Relaxed structures: Fm-3m Na2S(111) on P63/mmc BN(0001)

4 cells of Na2S(111) on 13 of BN(0001), with [1-10] along [7-5-20]; the film is strained by −1.5% and −1.5% in the plane and +1.0% along its normal. The learned potential PET-MAD placed the film on the substrate, for up to three pairs of terminations. DFT then relaxed up to 6 Å on each side of the interface, with the rest of the substrate held and the rest of the film rigid, and the same atoms of each slab alone.

The interface (78 B, 78 N, 40 Na and 20 S atoms), relaxed in r2SCAN+rVV10:
216
Lattice="-2.5023 8.6682 0 -6.2557 -6.5011 0 0 0 50.4" pbc="T T F"
B -6.239 -5.056 7.019
N -6.239 -3.612 7.019
N -3.737 -3.611 7.019
B -4.988 -2.889 7.019
N -7.49 -1.444 7.019
N -4.988 -1.444 7.019
N -2.486 -1.444 7.019
B -6.239 -0.722 7.019
B -3.737 -0.722 7.019
B -1.234 -0.722 7.019
N -6.239 0.723 7.019
N -3.737 0.723 7.019
N -1.235 0.723 7.019
B -7.49 1.445 7.019
B -4.988 1.445 7.019
B -2.486 1.445 7.019
N -7.49 2.89 7.019
N -4.988 2.89 7.019
N -2.486 2.89 7.019
B -6.239 3.612 7.019
B -3.737 3.612 7.019
B -1.235 3.612 7.019
N -3.737 5.057 7.019
B -4.988 5.779 7.019
B -2.486 5.779 7.019
N -2.486 7.224 7.019
N -6.266 -5.066 10.342
B -6.265 -3.621 10.342
B -3.763 -3.621 10.342
N -5.014 -2.898 10.342
B -7.516 -1.454 10.342
B -5.014 -1.454 10.342
B -2.512 -1.454 10.342
N -6.266 -0.732 10.342
N -3.763 -0.732 10.342
N -1.261 -0.732 10.342
B -6.265 0.713 10.342
B -3.763 0.713 10.342
B -1.261 0.713 10.342
N -7.517 1.436 10.342
N -5.014 1.436 10.342
N -2.512 1.436 10.342
B -7.516 2.88 10.342
B -5.014 2.88 10.342
B -2.512 2.88 10.342
N -6.266 3.603 10.342
N -3.763 3.603 10.342
N -1.261 3.603 10.342
B -3.763 5.047 10.342
N -5.014 5.77 10.342
N -2.512 5.77 10.342
B -2.512 7.214 10.342
B -6.256 -5.056 13.711
N -6.256 -3.612 13.711
N -3.753 -3.612 13.711
B -5.005 -2.889 13.711
N -7.507 -1.445 13.711
N -5.005 -1.445 13.711
N -2.502 -1.445 13.711
B -6.256 -0.722 13.711
B -3.753 -0.722 13.711
B -1.251 -0.722 13.711
N -6.256 0.722 13.711
N -3.753 0.722 13.711
N -1.251 0.722 13.711
B -7.507 1.445 13.711
B -5.005 1.445 13.711
B -2.502 1.445 13.711
N -7.507 2.889 13.711
N -5.005 2.889 13.711
N -2.502 2.889 13.711
B -6.256 3.612 13.711
B -3.753 3.612 13.711
B -1.251 3.612 13.711
N -3.753 5.056 13.711
B -5.005 5.779 13.711
B -2.502 5.779 13.711
N -2.502 7.223 13.711
N -6.256 -5.056 16.947
B -6.256 -3.612 16.947
B -3.753 -3.612 16.947
N -5.005 -2.889 16.947
B -7.507 -1.445 16.947
B -5.005 -1.445 16.947
B -2.502 -1.445 16.947
N -6.256 -0.722 16.947
N -3.753 -0.722 16.947
N -1.251 -0.722 16.947
B -6.256 0.722 16.947
B -3.753 0.722 16.947
B -1.251 0.722 16.947
N -7.507 1.445 16.947
N -5.005 1.445 16.947
N -2.502 1.445 16.947
B -7.507 2.889 16.947
B -5.005 2.889 16.947
B -2.502 2.889 16.947
N -6.256 3.612 16.947
N -3.753 3.612 16.947
N -1.251 3.612 16.947
B -3.753 5.056 16.947
N -5.005 5.779 16.947
N -2.502 5.779 16.947
B -2.502 7.223 16.947
B -6.259 -5.054 20.291
N -6.259 -3.61 20.289
N -3.756 -3.61 20.29
B -5.008 -2.888 20.291
N -7.51 -1.443 20.289
N -5.008 -1.443 20.291
N -2.505 -1.443 20.289
B -6.259 -0.72 20.29
B -3.756 -0.72 20.29
B -1.254 -0.721 20.291
N -6.259 0.724 20.289
N -3.756 0.724 20.29
N -1.254 0.724 20.29
B -7.51 1.446 20.291
B -5.008 1.446 20.291
B -2.505 1.447 20.29
N -7.51 2.892 20.29
N -5.008 2.892 20.291
N -2.506 2.891 20.29
B -6.259 3.614 20.289
B -3.757 3.614 20.291
B -1.254 3.614 20.291
N -3.757 5.058 20.29
B -5.008 5.781 20.291
B -2.505 5.781 20.289
N -2.505 7.225 20.29
N -6.281 -5.056 23.61
B -6.28 -3.611 23.614
B -3.775 -3.61 23.644
N -5.028 -2.89 23.621
B -7.529 -1.448 23.65
B -5.031 -1.446 23.601
B -2.527 -1.448 23.619
N -6.28 -0.723 23.614
N -3.779 -0.723 23.641
N -1.276 -0.724 23.607
B -6.28 0.722 23.606
B -1.273 0.719 23.617
N -7.53 1.444 23.598
N -5.029 1.445 23.598
N -2.524 1.445 23.648
B -7.535 2.887 23.634
B -5.026 2.886 23.616
B -2.527 2.892 23.613
N -3.778 3.611 23.608
N -1.276 3.61 23.604
B -3.782 5.055 23.622
N -5.028 5.778 23.59
B -2.525 7.227 23.615
B -3.78 0.724 23.651
N -6.28 3.609 23.671
N -2.528 5.78 23.667
Na -4.769 -1.297 26.539
Na -1.653 1.946 26.506
Na -6.034 3.042 26.518
Na -2.895 6.275 26.516
S -7.276 -2.027 27.365
S -4.153 1.231 27.367
S -8.532 2.31 27.365
S -5.4 5.563 27.368
Na -5.404 -3.832 28.368
Na -2.27 -0.575 28.369
Na -6.655 0.507 28.367
Na -3.523 3.755 28.368
Na -7.278 -2.022 30.21
Na -4.151 1.229 30.21
Na -8.53 2.312 30.211
Na -5.402 5.563 30.21
S -5.402 -3.828 31.171
S -2.274 -0.577 31.171
S -6.653 0.506 31.17
S -3.525 3.757 31.171
Na -4.776 -1.299 32.139
Na -1.648 1.951 32.139
Na -6.027 3.035 32.139
Na -2.899 6.286 32.139
Na -5.401 -3.828 34
Na -2.273 -0.577 34
Na -6.652 0.506 34
Na -3.525 3.757 34
S -4.776 -1.299 34.957
S -1.648 1.951 34.957
S -6.027 3.035 34.957
S -2.899 6.285 34.957
Na -7.278 -2.021 35.914
Na -4.151 1.229 35.914
Na -8.53 2.313 35.914
Na -5.402 5.563 35.914
Na -4.776 -1.3 37.775
Na -1.648 1.951 37.775
Na -6.027 3.035 37.775
Na -2.899 6.285 37.775
S -7.278 -2.022 38.732
S -4.15 1.229 38.732
S -8.529 2.312 38.732
S -5.402 5.563 38.732
Na -5.407 -3.831 39.685
Na -2.279 -0.58 39.685
Na -6.658 0.503 39.685
Na -3.531 3.754 39.685
Na -7.267 -2.016 41.53
Na -4.139 1.235 41.53
Na -8.518 2.318 41.53
Na -5.39 5.569 41.53
S -5.393 -3.826 42.526
S -2.265 -0.576 42.526
S -6.644 0.508 42.526
S -3.516 3.759 42.526
Na -4.771 -1.299 43.412
Na -1.643 1.952 43.412
Na -6.022 3.035 43.412
Na -2.894 6.286 43.412

The strained slab of Fm-3m Na2S(111) alone (40 Na and 20 S atoms), relaxed in r2SCAN+rVV10:
60
Lattice="-2.5023 8.6682 0 -6.2557 -6.5011 0 0 0 30.24" pbc="T T F"
Na -4.78 -1.302 6.679
Na -1.647 1.951 6.681
Na -6.031 3.036 6.678
Na -2.898 6.283 6.684
S -7.277 -2.024 7.565
S -4.152 1.229 7.56
S -8.528 2.311 7.566
S -5.401 5.564 7.563
Na -5.403 -3.827 8.556
Na -2.275 -0.576 8.554
Na -6.653 0.505 8.558
Na -3.528 3.758 8.555
Na -7.28 -2.022 10.39
Na -4.154 1.227 10.381
Na -8.53 2.312 10.391
Na -5.402 5.565 10.388
S -5.401 -3.826 11.347
S -2.273 -0.576 11.347
S -6.653 0.507 11.348
S -3.526 3.756 11.345
Na -4.778 -1.298 12.29
Na -1.65 1.952 12.29
Na -6.029 3.036 12.29
Na -2.901 6.286 12.29
Na -5.403 -3.827 14.151
Na -2.275 -0.576 14.151
Na -6.654 0.507 14.151
Na -3.526 3.758 14.151
S -4.778 -1.299 15.108
S -1.65 1.952 15.108
S -6.029 3.035 15.108
S -2.901 6.286 15.108
Na -7.28 -2.021 16.065
Na -4.152 1.23 16.065
Na -8.531 2.313 16.065
Na -5.403 5.564 16.065
Na -4.777 -1.299 17.926
Na -1.65 1.952 17.926
Na -6.029 3.035 17.926
Na -2.901 6.286 17.926
S -7.28 -2.021 18.883
S -4.152 1.23 18.883
S -8.531 2.313 18.883
S -5.403 5.564 18.883
Na -5.409 -3.83 19.836
Na -2.281 -0.579 19.836
Na -6.66 0.504 19.836
Na -3.532 3.755 19.836
Na -7.269 -2.015 21.681
Na -4.141 1.235 21.681
Na -8.52 2.319 21.681
Na -5.392 5.569 21.681
S -5.395 -3.825 22.677
S -2.267 -0.575 22.677
S -6.646 0.509 22.677
S -3.518 3.759 22.677
Na -4.773 -1.298 23.563
Na -1.645 1.952 23.563
Na -6.024 3.036 23.563
Na -2.896 6.286 23.563
